Relaxed surfaces of Zr5N3 (C2/c)

Miller indices refer to the conventional cell with roughly a = 10.9 Å, b = 5.6 Å, c = 8.4 Å, beta = 110.9°. A slab's termination, or an adsorbate's site, needn't be the most stable one. Unless it was free, the lattice is the bulk crystal's, which may come from another functional.

A (100) slab with NZr19 beyond the crystal's formula (N28Zr64), relaxed in r2SCAN:
92
Lattice="8.3252 0 0 0 11.3017 0 0 0 31.4519" pbc="T T F"
Zr 8.035 4.581 7.743
Zr 3.872 6.72 7.743
Zr 2.623 3.723 8.613
Zr 6.786 7.578 8.613
Zr 6.691 1.989 8.68
Zr 2.528 9.313 8.68
N 3.332 5.572 9.46
N 7.495 5.73 9.46
Zr 5.497 4.796 9.582
Zr 1.334 6.505 9.582
Zr 1.234 0.972 9.693
Zr 5.397 10.33 9.693
N 2.119 2.814 10.519
N 6.281 8.487 10.519
Zr 4.195 1.785 10.624
Zr 0.096 3.834 10.569
Zr 4.258 7.468 10.569
Zr 0.033 9.517 10.624
Zr 2.972 4.719 11.514
Zr 7.135 6.583 11.514
N 0.829 0.084 11.635
Zr 7.047 0.899 11.587
Zr 2.885 10.402 11.587
N 4.991 11.217 11.635
N 5.094 5.63 11.658
N 0.932 5.672 11.658
Zr 1.688 1.932 12.614
Zr 5.85 9.37 12.614
Zr 5.793 3.75 12.685
Zr 1.63 7.551 12.685
Zr 4.591 0.91 13.634
Zr 0.429 10.392 13.634
Zr 0.459 4.752 13.652
Zr 4.621 6.55 13.652
N 1.199 2.846 14.644
N 5.352 2.796 14.64
N 1.189 8.505 14.64
N 5.362 8.455 14.644
Zr 7.517 1.892 14.782
Zr 3.353 3.779 14.8
Zr 7.515 7.523 14.8
Zr 3.354 9.41 14.782
N 0.01 0.015 15.717
Zr 2.088 1.016 15.716
Zr 6.237 4.635 15.736
N 8.315 5.636 15.735
N 4.153 5.666 15.735
Zr 2.075 6.666 15.736
Zr 6.25 10.286 15.716
N 4.172 11.287 15.717
Zr 4.972 1.872 16.652
Zr 0.809 3.759 16.67
Zr 4.971 7.543 16.67
Zr 0.81 9.429 16.652
N 7.126 2.805 16.808
N 2.973 2.854 16.812
N 7.136 8.447 16.812
N 2.963 8.497 16.808
Zr 7.867 0.899 17.8
Zr 3.734 4.741 17.818
Zr 7.896 6.56 17.818
Zr 3.704 10.403 17.8
Zr 2.532 1.9 18.766
Zr 6.637 3.719 18.838
Zr 2.475 7.583 18.838
Zr 6.695 9.401 18.766
N 3.231 0.021 19.794
N 7.496 5.567 19.816
N 3.334 5.735 19.816
N 7.393 11.281 19.794
Zr 5.353 0.932 19.938
Zr 1.278 4.752 19.865
Zr 5.441 6.55 19.865
Zr 1.19 10.37 19.938
Zr 4.13 3.866 20.827
Zr 8.292 7.436 20.827
Zr 8.229 1.817 20.883
N 6.207 2.836 20.933
N 2.044 8.465 20.933
Zr 4.067 9.485 20.883
Zr 7.091 4.679 21.759
Zr 2.928 6.623 21.759
Zr 2.829 0.854 21.87
Zr 6.991 10.447 21.87
N 4.993 0.079 21.992
N 0.83 11.223 21.992
Zr 5.702 1.927 22.839
Zr 1.635 3.662 22.772
Zr 5.797 7.64 22.772
Zr 1.54 9.374 22.839
Zr 0.29 1.07 23.709
Zr 4.453 10.232 23.709
